Relaxed surfaces of Nd2Zr2O7 (Fd-3m)

Miller indices refer to the conventional cell with roughly a = 10.7 Å. A slab's termination, or an adsorbate's site, needn't be the most stable one. Unless it was free, the lattice is the bulk crystal's, which may come from another functional.

A (211) slab with NH3 added as an adsorbate (3 H, 1 N, 16 Nd, 56 O and 16 Zr atoms), relaxed in r2SCAN with the first 52 atoms held:
92
Lattice="7.5729 0 0 0 18.5498 0 0 0 24.2645" pbc="T T F"
O 0.135 9.544 6.446
O 4.861 0.988 6.481
O 3.564 5.344 6.539
O 2.957 10.49 6.521
Nd 3.736 3.225 6.569
Zr 3.873 12.08 6.659
O 1.52 6.997 7.339
O 5.487 11.533 7.346
O 5.579 16.203 7.281
O 1.985 2.213 7.521
Zr 1.612 9.063 7.586
Nd 5.799 9.081 7.643
Zr 5.582 18.123 7.574
O 1.884 16.312 7.654
Nd 1.903 0.02 7.88
O 5.706 6.623 8.006
Zr 3.543 6.335 8.271
O 3.591 8.346 8.285
O 3.414 13.124 8.283
O 0.275 13.037 8.547
Nd 0.066 15.185 8.647
O 4.116 3.761 8.714
Zr 0.05 6.3 8.658
O 7.212 18.415 8.741
O 0.073 8.396 8.822
Nd 3.694 15.45 8.815
O 7.161 4.111 8.941
O 4.072 18.043 8.884
O 1.893 5.662 9.434
O 1.893 10.299 9.434
Nd 1.893 3.092 9.789
Zr 5.68 3.092 9.789
O 5.68 10.048 9.789
Zr 1.893 12.367 9.789
Nd 5.68 12.367 9.789
O 5.68 14.685 9.789
O 1.893 0.521 10.145
O 1.893 14.434 10.145
O 4.094 2.067 10.704
O 7.265 2.067 10.704
O 4.094 6.705 10.704
O 7.265 6.705 10.704
Zr 0 0 10.882
Zr 3.786 0 10.882
Nd 0 9.275 10.882
Nd 3.786 9.275 10.882
O 0.308 11.845 11.06
O 3.478 11.845 11.06
O 0.308 16.483 11.06
O 3.478 16.483 11.06
O 5.68 4.116 11.62
O 5.68 18.028 11.62
O 1.859 3.815 11.931
Nd 1.994 6.229 11.948
Zr 1.941 15.299 11.893
Zr 5.585 6.142 11.965
O 1.915 8.547 11.959
Nd 5.66 15.295 12.112
O 5.757 13.026 12.181
O 3.443 14.373 12.836
O 0.277 0.44 12.908
O 4.088 10.092 12.946
O 3.439 0.15 12.994
Nd 7.481 3.151 13.024
O 0.395 14.643 13.002
Nd 3.81 3.266 13.087
Zr 3.888 12.244 13.067
O 3.962 5.486 13.178
O 5.973 7.831 13.161
O 7.308 10.286 13.262
Zr 7.447 12.284 13.369
O 7.049 5.328 13.458
O 1.995 11.863 13.648
Nd 5.679 18.488 13.858
O 5.628 2.175 14.074
Zr 1.819 0.365 14.161
O 1.434 7.124 14.221
Nd 2.008 9.436 14.17
O 5.899 16.278 14.289
O 1.867 2.289 14.451
Zr 5.494 9.744 14.482
O 5.321 11.771 14.455
Zr 7.139 7.022 14.662
H 4.554 5.95 15.064
O 7.544 13.143 15.162
Nd 0.108 15.285 15.18
O 1.303 17.417 15.272
O 3.921 9.081 15.426
O 7.045 8.792 15.521
N 5.107 6.376 15.823
H 4.645 7.286 15.99
H 4.989 5.809 16.654

A (211) slab with NH3 added as an adsorbate (3 H, 1 N, 16 Nd, 56 O and 16 Zr atoms), relaxed in r2SCAN with the first 52 atoms held:
92
Lattice="7.5729 0 0 0 18.5498 0 0 0 24.2645" pbc="T T F"
O 0.135 9.544 6.446
O 4.861 0.988 6.481
O 3.564 5.344 6.539
O 2.957 10.49 6.521
Nd 3.736 3.225 6.569
Zr 3.873 12.08 6.659
O 1.52 6.997 7.339
O 5.487 11.533 7.346
O 5.579 16.203 7.281
O 1.985 2.213 7.521
Zr 1.612 9.063 7.586
Nd 5.799 9.081 7.643
Zr 5.582 18.123 7.574
O 1.884 16.312 7.654
Nd 1.903 0.02 7.88
O 5.706 6.623 8.006
Zr 3.543 6.335 8.271
O 3.591 8.346 8.285
O 3.414 13.124 8.283
O 0.275 13.037 8.547
Nd 0.066 15.185 8.647
O 4.116 3.761 8.714
Zr 0.05 6.3 8.658
O 7.212 18.415 8.741
O 0.073 8.396 8.822
Nd 3.694 15.45 8.815
O 7.161 4.111 8.941
O 4.072 18.043 8.884
O 1.893 5.662 9.434
O 1.893 10.299 9.434
Nd 1.893 3.092 9.789
Zr 5.68 3.092 9.789
O 5.68 10.048 9.789
Zr 1.893 12.367 9.789
Nd 5.68 12.367 9.789
O 5.68 14.685 9.789
O 1.893 0.521 10.145
O 1.893 14.434 10.145
O 4.094 2.067 10.704
O 7.265 2.067 10.704
O 4.094 6.705 10.704
O 7.265 6.705 10.704
Zr 0 0 10.882
Zr 3.786 0 10.882
Nd 0 9.275 10.882
Nd 3.786 9.275 10.882
O 0.308 11.845 11.06
O 3.478 11.845 11.06
O 0.308 16.483 11.06
O 3.478 16.483 11.06
O 5.68 4.116 11.62
O 5.68 18.028 11.62
O 1.858 3.813 11.941
Nd 2.045 6.238 11.866
Zr 1.95 15.286 11.898
Zr 5.578 6.304 11.971
O 1.898 8.512 11.965
Nd 5.67 15.301 12.117
O 5.766 13.043 12.202
O 5.686 8.242 12.512
O 3.461 14.406 12.849
O 0.273 0.525 12.903
Nd 7.436 3.167 12.935
O 3.923 10.152 12.949
O 3.425 0.227 13.012
O 0.404 14.677 13.031
Nd 3.852 3.337 13.056
O 3.995 5.526 13.146
Zr 3.889 12.248 13.081
O 7.426 10.253 13.446
O 7.073 5.449 13.495
Zr 7.402 12.27 13.46
O 1.991 11.958 13.726
Nd 5.669 18.529 13.855
O 5.645 2.23 14.1
Nd 2.039 9.477 14.128
Zr 1.799 0.476 14.188
O 1.726 7.059 14.294
Zr 5.465 9.538 14.275
O 5.909 16.335 14.296
O 5.39 11.642 14.354
O 1.789 2.402 14.568
Zr 0.104 6.534 15.022
O 7.439 13.216 15.216
Nd 0.12 15.341 15.176
O 6.814 8.189 15.349
O 1.273 17.551 15.301
O 3.941 9.134 15.38
H 1.329 3.997 15.851
N 1.127 4.839 16.418
H 2.037 5.241 16.63
H 0.74 4.509 17.295

A (211) slab (16 Nd, 56 O and 16 Zr atoms), relaxed in r2SCAN with the first 52 atoms held:
88
Lattice="7.5729 0 0 0 18.5498 0 0 0 24.2645" pbc="T T F"
O 0.135 9.544 6.446
O 4.861 0.988 6.481
O 3.564 5.344 6.539
O 2.957 10.49 6.521
Nd 3.736 3.225 6.569
Zr 3.873 12.08 6.659
O 1.52 6.997 7.339
O 5.487 11.533 7.346
O 5.579 16.203 7.281
O 1.985 2.213 7.521
Zr 1.612 9.063 7.586
Nd 5.799 9.081 7.643
Zr 5.582 18.123 7.574
O 1.884 16.312 7.654
Nd 1.903 0.02 7.88
O 5.706 6.623 8.006
Zr 3.543 6.335 8.271
O 3.591 8.346 8.285
O 3.414 13.124 8.283
O 0.275 13.037 8.547
Nd 0.066 15.185 8.647
O 4.116 3.761 8.714
Zr 0.05 6.3 8.658
O 7.212 18.415 8.741
O 0.073 8.396 8.822
Nd 3.694 15.45 8.815
O 7.161 4.111 8.941
O 4.072 18.043 8.884
O 1.893 5.662 9.434
O 1.893 10.299 9.434
Nd 1.893 3.092 9.789
Zr 5.68 3.092 9.789
O 5.68 10.048 9.789
Zr 1.893 12.367 9.789
Nd 5.68 12.367 9.789
O 5.68 14.685 9.789
O 1.893 0.521 10.145
O 1.893 14.434 10.145
O 4.094 2.067 10.704
O 7.265 2.067 10.704
O 4.094 6.705 10.704
O 7.265 6.705 10.704
Zr 0 0 10.882
Zr 3.786 0 10.882
Nd 0 9.275 10.882
Nd 3.786 9.275 10.882
O 0.308 11.845 11.06
O 3.478 11.845 11.06
O 0.308 16.483 11.06
O 3.478 16.483 11.06
O 5.68 4.116 11.62
O 5.68 18.028 11.62
O 1.824 3.835 11.936
Nd 2.014 6.243 11.861
O 1.92 8.562 11.913
Zr 1.945 15.296 11.897
Zr 5.539 6.132 11.988
Nd 5.674 15.299 12.112
O 5.77 13.026 12.185
O 3.459 14.38 12.832
O 0.263 0.451 12.912
O 4.107 10.086 12.949
O 3.423 0.13 12.991
O 0.401 14.657 13.017
Nd 7.455 3.139 13.05
Nd 3.785 3.305 13.127
O 3.903 5.519 13.12
O 5.986 7.839 13.123
Zr 3.909 12.263 13.065
O 7.341 10.269 13.411
Zr 7.438 12.28 13.41
O 2.001 11.9 13.619
O 6.818 5.232 13.69
Nd 5.66 18.479 13.859
O 5.595 2.157 14.056
O 1.376 7.198 14.113
Nd 2.028 9.514 14.112
Zr 1.809 0.367 14.16
O 5.895 16.27 14.292
O 1.858 2.294 14.447
O 5.33 11.789 14.457
Zr 7.143 7.024 14.606
Zr 5.426 9.742 14.569
O 7.561 13.149 15.184
Nd 0.107 15.296 15.195
O 1.297 17.421 15.272
O 3.797 9.32 15.49
O 6.725 8.576 15.705
